Relaxed structures from a DFT study of an O vacancy near the interface of amorphous Al2O3 on amorphous InGa3Zn2O8

They can include metastable forms and reference structures, such as a clean host or a free molecule. Learned potentials proposed many of the starting structures, and made any amorphous part.

A periodic cell (Al52Ga30In10O157Zn20), relaxed in r2SCAN:
269
Lattice="11 0 0 0 11 0 0 0 25.3497" pbc="T T T"
Ga 8.367 3.897 0.236
O 7.86 9.356 0.23
O 0.26 9.907 0.278
In 2.517 3.903 0.421
Zn 3.532 0.661 0.559
Zn 7.521 0.301 0.692
O 5.589 7.193 0.763
Ga 9.575 9.08 0.948
Ga 5.525 5.213 0.958
Ga 3.433 7.342 0.995
O 8.957 5.461 1.15
O 5.802 3.177 1.214
O 3.67 5.468 1.178
O 1.51 7.736 1.2
In 10.993 6.184 1.267
O 2.972 2.259 1.626
O 8.978 2.815 1.62
O 0.367 0.973 1.748
Zn 10.923 2.857 1.686
O 3.279 10.109 1.671
Zn 1.431 9.723 1.904
O 8.978 10.546 2.137
O 6.264 0.32 2.178
O 0.791 4.445 2.315
O 9.862 7.784 2.332
Ga 6.031 2.063 2.613
O 6.005 5.493 2.791
Zn 8.297 6.381 2.768
O 3.918 7.837 2.771
Ga 10.287 0.373 3.15
O 7.258 7.982 3.103
Zn 8.68 3.648 3.29
Ga 5.613 7.275 3.296
Ga 2.817 1.992 3.413
Ga 3.853 9.85 3.398
In 7.287 9.997 3.473
O 0.372 9.826 3.598
O 4.638 2.52 3.847
O 0.954 6.702 3.845
O 7.267 2.415 3.946
Zn 4.776 4.556 3.898
Ga 10.719 8.06 3.959
O 2.855 0.321 4.082
Ga 1.275 4.794 4.064
O 10.006 1.847 4.276
O 8.712 5.218 4.306
Zn 2.796 7.127 4.32
O 5.406 9.767 4.377
O 1.764 2.929 4.553
O 3.11 5.199 4.666
O 8.662 10.66 4.933
O 2.944 8.904 5.03
O 5.147 7.212 5.132
Zn 1.612 10.342 5.118
Ga 8.312 1.5 5.217
Ga 5.49 2.424 5.547
O 5.902 4.236 5.609
O 10.056 7.983 5.636
O 0.532 4.687 5.809
Zn 10.699 2.907 5.858
Ga 4.615 8.848 5.949
O 6.656 1.127 6.125
In 7.809 4.974 6.217
Zn 4.809 5.849 6.385
O 8.76 2.847 6.497
In 2.452 3.843 6.508
Zn 10.765 6.312 6.602
O 4.045 2.405 6.718
In 9.132 9.551 6.691
O 0.586 10.282 6.694
O 4.544 10.431 6.987
O 7.101 9.143 7.21
O 0.957 2.459 7.431
Ga 6.32 10.79 7.399
O 9.209 5.708 7.483
O 1.372 7.028 7.464
O 6.323 5.995 7.62
O 3.661 5.063 7.728
Zn 1.503 0.593 7.75
O 4.231 8.029 7.766
Ga 0.887 8.724 7.759
O 8.851 0.239 8.079
Ga 4.436 1.898 8.435
O 10.138 8.804 8.431
In 8.035 2.21 8.478
O 6.12 1.153 8.704
Zn 2.923 6.687 8.689
Ga 3.867 9.759 8.662
In 6.193 7.798 8.763
O 3.138 0.713 8.874
Ga 5.448 4.807 8.917
O 2.045 9.474 8.933
O 7.131 3.99 9.065
Ga 0.377 2.737 9.205
Zn 8.787 5.136 9.262
O 9.657 3.22 9.526
O 5.499 9.689 9.618
O 0.257 0.867 9.691
O 4.504 3.269 9.653
O 1.638 3.935 9.817
Ga 9.583 10.954 9.787
O 4.879 6.279 9.931
O 7.817 7.243 9.938
Ga 9.531 7.875 9.88
O 10.162 6.229 10.319
Zn 1.917 0.03 10.353
Zn 6.279 0.245 10.571
O 8.202 1.018 10.561
O 2.258 6.892 10.677
Ga 3.097 3.313 10.828
O 9.789 9.463 10.934
In 0.805 5.387 11.188
O 3.01 9.822 11.339
O 2.449 1.721 11.515
In 9.157 2.625 11.655
Zn 7.757 6.316 11.725
Ga 4.335 6.394 11.712
Ga 2.207 8.318 11.913
O 0.001 3.551 12.044
O 3.525 4.658 12.035
O 5.299 1.038 12.061
O 8.19 4.483 12.118
O 6.003 6.951 12.361
Zn 3.659 0.175 12.565
O 10.282 1.083 12.777
Ga 1.065 1.528 12.786
Ga 9.827 9.088 12.769
O 8.449 7.858 12.917
O 3.468 7.489 13.018
O 0.61 8.319 12.951
O 0.723 5.633 13.286
Ga 6.18 1.883 13.399
O 1.938 0.036 13.533
Ga 6.687 8.267 13.501
O 8.028 2.126 13.602
O 5.993 3.696 13.666
Al 0.16 4.06 13.816
Al 7.833 4.115 13.814
Zn 4.116 4.165 13.77
O 6.553 10.062 13.777
O 1.377 2.786 14.034
Al 0.734 7.059 14.244
O 9.713 10.05 14.327
Ga 9.441 0.978 14.541
O 9.542 4.038 14.568
O 7.505 5.635 14.771
Al 3.742 7.524 14.849
O 4.21 5.727 15.029
O 5.538 1.39 15.12
O 5.785 7.641 15.087
O 3.351 9.318 15.128
O 10.325 7.299 15.239
Al 1.983 10.482 15.191
O 2.089 6.833 15.297
Al 6.49 10.869 15.319
O 3.317 3.448 15.516
Al 5.893 5.818 15.623
Al 8.779 6.515 15.725
O 10.563 1.919 15.849
Al 1.505 2.522 15.819
Al 9.956 9.022 15.768
O 8.11 0.366 15.9
O 0.837 4.303 15.868
Al 2.541 5.147 15.861
O 2.315 0.965 16.07
O 8.322 8.265 16.095
O 0.615 9.704 16.113
Al 4.828 2.724 16.174
Al 9.882 3.59 16.364
O 5.869 4.153 16.482
O 5.752 9.831 16.515
Al 6.633 8.258 16.733
Al 4.085 9.383 16.761
O 8.18 2.877 16.942
O 9.059 5.203 16.912
O 4.111 7.662 17.017
O 6.771 6.417 17.155
Al 7.399 4.423 17.357
Al 8.093 1.213 17.474
O 2.654 5.314 17.606
O 4.4 1.96 17.663
O 2.921 10.206 17.675
O 1.635 2.602 17.79
Al 2.76 1.044 17.94
Al 1.152 9.652 17.881
Al 2.939 6.987 18.148
O 10.414 3.505 18.195
O 1.484 7.957 18.237
O 6.653 0.63 18.315
Al 1.291 4.365 18.369
O 10.365 9.182 18.404
O 9.463 0.859 18.545
O 6.943 8.579 18.461
Al 0.023 1.852 18.599
O 1.013 0.287 18.672
O 0.227 5.758 18.654
Al 7.349 6.872 18.915
Al 9.562 5.083 18.966
Al 10.841 7.478 19.019
O 7.608 4.799 19.073
O 9.088 6.882 19.075
Al 5.249 1.568 19.206
Al 6.504 10.103 19.395
Al 9.602 10.342 19.503
O 3.532 0.937 19.669
O 4.841 9.385 19.675
O 3.558 6.816 19.777
O 6.042 2.956 20.115
O 2.006 4.268 20.081
O 6.058 6.471 20.068
O 0.512 1.977 20.324
O 8.077 10.059 20.29
Al 6.237 4.737 20.514
Al 1.157 0.257 20.612
O 5.888 0.505 20.619
Al 4.994 7.846 20.634
O 2.146 9.715 20.566
O 9.858 4.722 20.693
Al 3.827 10.457 20.677
Al 3.045 5.522 20.837
O 0.231 7.529 20.753
O 10.557 10.525 20.976
Al 1.421 3.083 21.277
O 4.481 4.646 21.412
Al 6.657 1.884 21.465
Al 1.804 8.162 21.544
Al 0.121 5.834 21.566
O 6.315 8.549 21.667
O 1.888 6.276 21.933
O 3.668 8.216 21.885
Al 7.654 9.552 21.935
O 8.334 2.358 21.971
O 7.262 4.899 22.037
Al 8.948 4.228 22.159
O 2.78 2.533 22.3
O 0.506 4.033 22.411
O 4.026 10.941 22.454
Al 4.234 3.436 22.695
Al 10.588 10.072 22.681
Al 2.457 0.789 22.828
O 9.845 6.011 22.804
O 9.137 8.99 22.757
O 7.21 0.069 22.906
O 5.721 2.483 22.853
O 0.917 8.907 23.059
Al 8.527 1.359 23.448
Al 6.625 5.761 23.458
O 5.056 6.395 23.48
Al 4.285 7.928 23.484
Al 5.451 10.817 23.527
Al 9.285 7.419 23.61
O 10.08 0.48 23.806
O 9.32 3.748 23.948
Al 0.083 3.98 24.082
O 7.623 7.089 24.092
O 5.44 9.156 24.174
O 2.099 0.529 24.536
O 4.143 3.536 24.458
O 2.946 8.017 24.633
Al 5.771 2.603 24.778
O 6.697 4.572 24.837
Al 1.133 8.407 24.804
O 5.181 0.875 24.908
O 7.604 1.906 24.871
O 0.969 5.175 25.009
O 10.348 7.704 24.997
O 0.549 2.597 25.085
Al 6.624 8.196 25.094
Al 0.456 0.756 25.211

A periodic cell (Al52Ga30In10O157Zn20, charge +2), relaxed in r2SCAN:
269
Lattice="11 0 0 0 11 0 0 0 25.3497" pbc="T T T"
Ga 8.322 3.859 0.17
O 7.935 9.193 0.238
O 0.349 9.861 0.255
In 2.392 3.863 0.522
O 5.551 7.058 0.724
Zn 3.386 0.614 0.783
Ga 9.623 9.072 0.896
Zn 8.098 0.84 0.985
Ga 5.48 5.149 1.044
Ga 3.388 7.261 1.053
O 5.636 3.147 1.223
O 8.937 5.343 1.173
O 3.622 5.385 1.195
O 1.497 7.678 1.223
In 10.971 6.152 1.285
O 8.898 2.691 1.542
O 2.949 2.242 1.728
O 3.291 9.978 1.69
O 0.376 0.937 1.791
Zn 10.876 2.794 1.754
Zn 1.415 9.623 1.918
O 6.41 0.397 2.027
O 9.063 10.529 2.128
O 0.75 4.401 2.34
O 9.858 7.753 2.328
Ga 5.956 2.042 2.63
Zn 8.299 6.385 2.755
O 3.913 7.743 2.814
O 5.981 5.445 2.85
O 7.219 7.96 3.014
Ga 10.339 0.309 3.236
Zn 8.64 3.634 3.233
In 7.281 9.987 3.338
Ga 5.613 7.233 3.369
Ga 3.832 9.768 3.436
Ga 2.788 1.965 3.514
O 0.4 9.761 3.63
O 7.256 2.42 3.899
O 4.615 2.48 3.905
O 0.944 6.671 3.865
Zn 4.747 4.523 3.962
Ga 10.694 8.014 3.968
O 2.835 0.262 4.075
Ga 1.244 4.772 4.097
O 9.997 1.857 4.247
O 8.72 5.2 4.261
O 5.435 9.751 4.324
Zn 2.772 7.094 4.389
O 1.722 2.911 4.615
O 3.085 5.175 4.705
O 8.662 10.659 4.85
O 2.993 8.871 5.058
Ga 8.286 1.497 5.177
O 5.215 7.206 5.195
Zn 1.635 10.285 5.162
Ga 5.463 2.409 5.605
O 5.898 4.216 5.643
O 10.009 7.967 5.635
O 0.502 4.685 5.839
Zn 10.695 2.884 5.859
Ga 4.689 8.856 5.972
O 6.654 1.116 6.109
In 7.814 4.971 6.178
Zn 4.812 5.84 6.43
O 8.742 2.849 6.465
In 2.417 3.868 6.571
Zn 10.746 6.317 6.617
In 9.089 9.556 6.646
O 0.552 10.299 6.688
O 4.011 2.422 6.752
O 4.547 10.454 6.973
O 7.056 9.139 7.159
O 0.944 2.449 7.441
Ga 6.325 10.805 7.429
O 9.174 5.722 7.471
O 1.338 7.063 7.458
O 6.329 5.981 7.657
Zn 1.512 0.589 7.755
O 3.634 5.098 7.754
O 4.232 8.052 7.786
Ga 0.846 8.752 7.771
O 8.792 0.237 8.048
In 8.032 2.234 8.447
O 10.094 8.865 8.44
Ga 4.43 1.927 8.465
O 6.122 1.2 8.696
Zn 2.903 6.73 8.675
Ga 3.86 9.794 8.652
In 6.186 7.814 8.764
O 3.143 0.734 8.902
O 2.027 9.529 8.902
Ga 5.477 4.83 8.966
Ga 0.373 2.744 9.211
O 7.142 3.991 9.155
Zn 8.775 5.138 9.244
O 9.648 3.221 9.501
O 5.519 9.737 9.578
O 0.241 0.876 9.696
O 4.513 3.307 9.668
Ga 9.58 10.934 9.736
O 1.635 3.976 9.773
Ga 9.505 7.908 9.884
O 4.887 6.31 9.961
O 7.787 7.313 9.974
O 10.1 6.243 10.319
Zn 1.892 0.054 10.362
O 8.213 1.001 10.549
Zn 6.301 0.263 10.557
O 2.178 6.966 10.612
Ga 3.09 3.385 10.807
O 9.807 9.482 10.943
In 0.799 5.448 11.111
O 3.015 9.854 11.321
O 2.45 1.806 11.518
In 9.122 2.615 11.613
Zn 7.825 6.324 11.727
Ga 4.423 6.404 11.745
O 0.004 3.552 11.93
Ga 2.221 8.339 11.882
O 5.327 1.069 12.043
O 3.515 4.713 12.036
O 8.245 4.491 12.164
O 6.07 6.924 12.418
Zn 3.666 0.244 12.499
O 10.296 1.177 12.827
Ga 1.076 1.653 12.791
Ga 9.853 9.119 12.774
O 8.507 7.853 12.95
O 3.49 7.498 12.983
O 0.651 8.377 12.974
O 0.634 5.681 13.237
Ga 6.184 1.911 13.388
O 1.952 0.148 13.482
Ga 6.746 8.278 13.514
O 8.03 2.165 13.634
Al 0.038 4.1 13.625
O 5.986 3.721 13.687
Al 7.838 4.115 13.842
Zn 4.106 4.195 13.759
O 6.594 10.072 13.778
O 1.279 2.938 14.088
Al 0.737 7.086 14.229
O 9.686 10.084 14.331
Ga 9.455 1.013 14.558
O 9.58 4.091 14.611
O 7.528 5.622 14.82
Al 3.754 7.533 14.81
O 4.229 5.745 15.038
O 5.553 1.406 15.109
O 5.803 7.656 15.091
O 3.356 9.343 15.065
Al 2 10.524 15.095
O 2.099 6.811 15.269
O 10.357 7.327 15.268
Al 6.522 10.894 15.304
O 3.313 3.471 15.518
Al 5.907 5.835 15.627
Al 8.821 6.523 15.715
Al 1.465 2.544 15.847
Al 9.939 9.047 15.774
O 8.125 0.406 15.925
O 10.573 1.95 15.906
Al 2.59 5.163 15.904
O 2.318 0.988 16.027
O 0.64 9.722 15.993
Al 4.85 2.754 16.136
O 8.316 8.259 16.076
O 0.885 4.318 16.229
Al 9.924 3.636 16.406
O 5.879 4.175 16.502
O 5.773 9.868 16.51
Al 6.635 8.274 16.716
Al 4.098 9.432 16.684
O 8.209 2.939 16.958
O 9.113 5.258 16.966
O 4.115 7.719 16.98
O 6.776 6.43 17.181
Al 7.421 4.486 17.352
Al 8.101 1.276 17.476
O 4.42 1.962 17.617
O 2.926 10.213 17.639
O 2.711 5.377 17.657
Al 1.139 9.651 17.704
O 1.635 2.529 17.842
Al 2.803 1.055 17.872
Al 2.94 7.074 18.102
Al 1.25 4.381 18.236
O 1.444 7.992 18.181
O 10.278 9.186 18.223
O 6.675 0.667 18.346
O 10.428 3.518 18.292
O 6.965 8.611 18.449
O 0.965 0.211 18.583
O 9.467 0.917 18.568
Al 0.054 1.862 18.627
O 0.252 5.78 18.852
Al 7.36 6.906 18.917
Al 10.825 7.519 18.978
O 7.627 4.825 19.089
Al 9.563 5.079 19.055
Al 5.248 1.613 19.162
O 9.099 6.899 19.195
Al 6.51 10.12 19.369
Al 9.559 10.349 19.395
O 3.509 0.976 19.637
O 4.863 9.431 19.739
O 3.49 6.97 19.761
O 1.995 4.181 19.997
O 6.031 6.495 20.024
O 6.046 2.977 20.079
Al 1.18 0.108 20.349
O 8.075 10.084 20.298
O 0.668 1.801 20.42
Al 6.228 4.764 20.449
O 5.811 0.545 20.637
Al 3.011 5.508 20.606
O 0.282 7.881 20.688
Al 5.016 7.871 20.653
O 9.835 4.566 20.775
O 2.3 9.888 20.847
Al 4.005 10.64 20.76
O 10.61 10.435 20.851
Al 1.569 3.013 21.25
O 4.437 4.686 21.235
Al 6.554 1.941 21.477
Al 2.034 8.099 21.539
Al 0.17 5.555 21.616
O 1.837 6.237 21.705
O 6.334 8.501 21.7
Al 10.668 9.019 21.889
Al 7.661 9.51 21.938
O 8.248 2.247 22.024
O 7.227 4.85 22.005
O 3.768 8.085 21.973
Al 8.82 4.023 22.136
O 2.936 2.436 22.203
O 0.669 3.942 22.44
O 4.149 10.945 22.541
O 9.116 8.764 22.626
Al 4.212 3.669 22.662
O 5.645 2.625 22.839
O 10.011 6.079 22.787
O 1.001 8.688 22.99
O 7.19 10.942 22.993
O 4.94 6.085 23.449
Al 3.359 1.248 23.517
Al 8.412 1.245 23.545
Al 6.588 5.648 23.471
Al 4.313 7.71 23.581
Al 5.514 10.606 23.64
Al 9.249 7.306 23.689
O 9.312 3.817 23.896
Al 0.085 3.987 24.094
O 7.585 6.945 24.108
O 5.457 8.969 24.25
O 9.831 0.715 24.354
O 3.892 3.302 24.394
O 2.092 0.648 24.548
O 4.848 0.912 24.721
O 2.945 7.89 24.66
O 7.414 1.972 24.833
Al 5.68 2.618 24.787
O 6.609 4.484 24.849
Al 1.134 8.338 24.781
O 0.946 5.215 24.999
O 10.355 7.661 25.008
Al 0.401 0.754 25.228
O 0.571 2.663 25.168
Al 6.685 8.085 25.207

A periodic cell (Al52Ga30In10O157Zn20, charge +1, net moment 1 μB), relaxed in r2SCAN:
269
Lattice="11 0 0 0 11 0 0 0 25.3497" pbc="T T T"
Ga 8.35 3.854 0.227
O 7.894 9.336 0.206
O 0.254 9.857 0.274
In 2.485 3.869 0.466
Zn 3.549 0.622 0.608
O 5.54 7.095 0.67
Zn 7.672 0.368 0.798
Ga 5.514 5.171 1.012
Ga 3.436 7.297 0.994
Ga 9.569 9.031 0.975
O 8.932 5.424 1.107
O 5.795 3.183 1.225
O 3.653 5.42 1.182
O 1.513 7.686 1.213
In 10.992 6.123 1.317
O 2.957 2.199 1.622
O 8.984 2.762 1.59
O 3.274 10.029 1.626
Zn 10.926 2.763 1.719
O 0.377 0.884 1.757
Zn 1.418 9.732 1.941
O 8.997 10.521 2.129
O 6.298 0.314 2.179
O 0.813 4.362 2.298
O 9.848 7.735 2.334
Ga 6.029 2.05 2.624
Zn 8.261 6.348 2.747
O 6.004 5.492 2.817
O 3.929 7.788 2.764
O 7.22 7.987 2.957
Ga 10.277 0.321 3.215
Zn 8.731 3.611 3.284
Ga 2.824 1.954 3.428
Ga 5.615 7.269 3.364
Ga 3.846 9.782 3.372
In 7.283 9.977 3.492
O 0.366 9.77 3.614
O 4.634 2.492 3.847
O 0.928 6.636 3.778
O 7.286 2.428 3.914
Zn 4.78 4.535 3.929
O 2.842 0.256 4.025
Ga 10.706 8.001 3.97
Ga 1.279 4.735 4.062
O 10.011 1.876 4.242
O 8.727 5.212 4.267
Zn 2.759 7.086 4.301
O 5.4 9.697 4.351
O 1.774 2.892 4.561
O 3.103 5.184 4.656
O 8.729 10.668 4.875
O 2.948 8.85 5.011
Zn 1.631 10.299 5.128
Ga 8.304 1.503 5.194
O 5.198 7.186 5.174
Ga 5.468 2.397 5.564
O 5.903 4.204 5.613
O 10.05 7.955 5.644
O 0.529 4.671 5.801
Zn 10.687 2.892 5.879
O 6.641 1.067 6.044
Ga 4.609 8.818 5.958
In 7.825 4.973 6.182
Zn 4.828 5.81 6.407
O 8.735 2.847 6.475
In 2.441 3.84 6.535
Zn 10.777 6.293 6.621
O 4.022 2.38 6.723
In 9.15 9.557 6.68
O 0.612 10.271 6.704
O 4.534 10.418 6.971
O 7.11 9.136 7.176
O 0.947 2.454 7.432
Ga 6.319 10.778 7.374
O 9.211 5.691 7.476
O 1.372 7.022 7.479
O 6.354 5.958 7.629
Zn 1.533 0.607 7.726
O 3.67 5.049 7.739
O 4.245 8.019 7.758
Ga 0.897 8.722 7.786
O 8.855 0.249 8.052
Ga 4.437 1.894 8.442
O 10.142 8.83 8.444
In 8.036 2.221 8.463
O 6.13 1.154 8.663
Zn 2.949 6.688 8.662
In 6.217 7.791 8.739
Ga 3.875 9.755 8.66
O 3.142 0.703 8.89
Ga 5.486 4.797 8.946
O 2.064 9.442 8.97
Ga 0.382 2.735 9.213
O 7.153 3.981 9.172
Zn 8.799 5.136 9.255
O 9.658 3.217 9.507
O 5.511 9.681 9.604
O 0.258 0.872 9.716
O 4.528 3.261 9.664
O 1.66 3.945 9.787
Ga 9.591 10.94 9.754
O 4.905 6.288 9.921
Ga 9.534 7.878 9.879
O 7.821 7.246 9.951
Zn 1.9 0.024 10.349
O 10.177 6.236 10.314
Zn 6.296 0.234 10.541
O 8.206 0.997 10.556
O 2.319 6.924 10.69
Ga 3.11 3.334 10.812
O 9.797 9.464 10.938
In 0.853 5.424 11.127
O 3.01 9.862 11.368
O 2.459 1.771 11.558
In 9.114 2.627 11.604
Zn 7.739 6.314 11.718
Ga 4.31 6.435 11.674
O 10.994 3.552 11.934
Ga 2.203 8.358 11.916
O 5.322 1.063 12.029
O 3.503 4.696 12.021
O 8.222 4.499 12.172
O 5.984 6.942 12.384
Zn 3.66 0.248 12.534
O 10.283 1.176 12.834
Ga 1.073 1.597 12.811
Ga 9.816 9.083 12.753
O 8.446 7.85 12.945
O 3.458 7.512 13.023
O 0.618 8.339 12.974
O 0.683 5.639 13.265
Ga 6.185 1.905 13.367
O 1.939 0.105 13.546
Ga 6.68 8.274 13.489
O 8.024 2.167 13.636
Al 0.036 4.073 13.629
O 5.977 3.711 13.721
Zn 4.11 4.236 13.742
Al 7.83 4.12 13.848
O 6.557 10.063 13.781
O 1.253 2.892 14.097
Al 0.736 7.055 14.236
O 9.701 10.074 14.302
Ga 9.44 1.01 14.55
O 9.573 4.068 14.617
O 7.518 5.643 14.808
Al 3.733 7.538 14.815
O 5.546 1.397 15.085
O 4.218 5.76 15.059
O 5.781 7.667 15.109
O 10.327 7.306 15.238
O 3.329 9.316 15.153
Al 1.983 10.508 15.174
O 2.084 6.826 15.31
Al 6.495 10.885 15.306
O 3.311 3.48 15.495
Al 5.904 5.851 15.635
Al 8.788 6.532 15.743
Al 9.934 9.028 15.71
Al 1.476 2.552 15.85
O 8.118 0.386 15.906
Al 2.592 5.172 15.917
O 10.562 1.929 15.951
O 2.312 0.995 16.061
Al 4.867 2.776 16.076
O 8.326 8.281 16.125
O 0.599 9.707 16.094
O 0.899 4.307 16.219
Al 9.903 3.623 16.407
O 5.882 4.192 16.488
O 5.754 9.868 16.529
Al 6.619 8.277 16.743
Al 4.085 9.406 16.767
O 8.184 2.908 16.983
O 9.071 5.235 16.957
O 4.151 7.711 17.12
O 6.78 6.444 17.181
Al 7.401 4.464 17.369
Al 8.124 1.231 17.47
O 4.466 2.002 17.567
O 2.728 5.362 17.669
O 2.912 10.245 17.675
Al 1.134 9.636 17.814
Al 2.857 1.094 17.883
O 1.645 2.538 17.874
Al 1.246 4.4 18.22
Al 2.98 7.022 18.225
O 6.691 0.64 18.328
O 10.402 3.512 18.257
O 1.542 8.028 18.388
O 10.369 9.152 18.445
O 6.918 8.599 18.485
O 9.47 0.84 18.582
Al 0.019 1.863 18.568
O 0.21 5.8 18.639
O 0.981 0.214 18.691
Al 9.556 5.11 18.994
Al 7.341 6.891 18.952
Al 5.324 1.653 19.102
O 7.598 4.854 19.091
Al 10.86 7.482 19.097
O 9.085 6.912 19.203
Al 6.488 10.11 19.384
Al 9.559 10.299 19.511
O 3.645 1.043 19.588
O 4.783 9.461 19.759
O 3.531 6.832 19.884
O 6.094 2.984 20.076
O 1.931 4.291 20.062
O 6.028 6.515 20.105
O 8.047 10.04 20.331
Al 1.018 0.284 20.437
O 0.493 1.937 20.381
Al 6.231 4.766 20.508
O 5.884 0.551 20.61
O 9.866 4.671 20.709
Al 4.916 7.886 20.688
Al 3.038 5.458 20.836
O 0.336 7.448 20.838
Al 4.13 10.787 20.784
O 10.6 10.419 20.995
Al 1.434 3.089 21.244
O 4.439 4.535 21.373
O 2.279 10.744 21.434
Al 6.659 1.938 21.453
Al 0.129 5.689 21.61
O 6.197 8.597 21.747
O 8.34 2.331 21.945
Al 1.775 7.869 21.867
O 3.514 8.321 21.925
O 7.245 4.884 22.031
Al 7.611 9.502 21.969
O 1.916 6.09 22.072
O 2.753 2.345 22.222
Al 8.917 4.197 22.167
O 0.522 3.942 22.435
O 4.357 0.009 22.584
Al 4.188 3.351 22.674
O 9.088 8.846 22.727
Al 10.493 9.915 22.706
O 5.725 2.492 22.846
O 9.842 5.921 22.83
Al 2.769 0.659 22.903
O 7.302 0.019 22.96
O 0.875 8.846 23.112
O 5.016 6.427 23.269
Al 8.576 1.363 23.444
Al 6.555 5.736 23.449
Al 4.306 7.98 23.488
O 10.137 0.417 23.715
Al 9.256 7.308 23.663
Al 5.653 10.801 23.729
O 9.312 3.64 23.926
Al 0.071 3.893 24.108
O 7.585 7.023 24.114
O 5.466 9.134 24.28
O 4.059 3.462 24.42
O 2.089 0.417 24.458
O 2.932 7.976 24.613
Al 5.759 2.635 24.786
O 6.639 4.513 24.793
O 7.615 1.877 24.859
Al 1.12 8.358 24.879
O 5.195 0.913 24.991
O 0.927 5.108 25.022
O 10.343 7.647 25.008
O 0.55 2.5 25.077
Al 0.476 0.682 25.218
Al 6.654 8.151 25.169
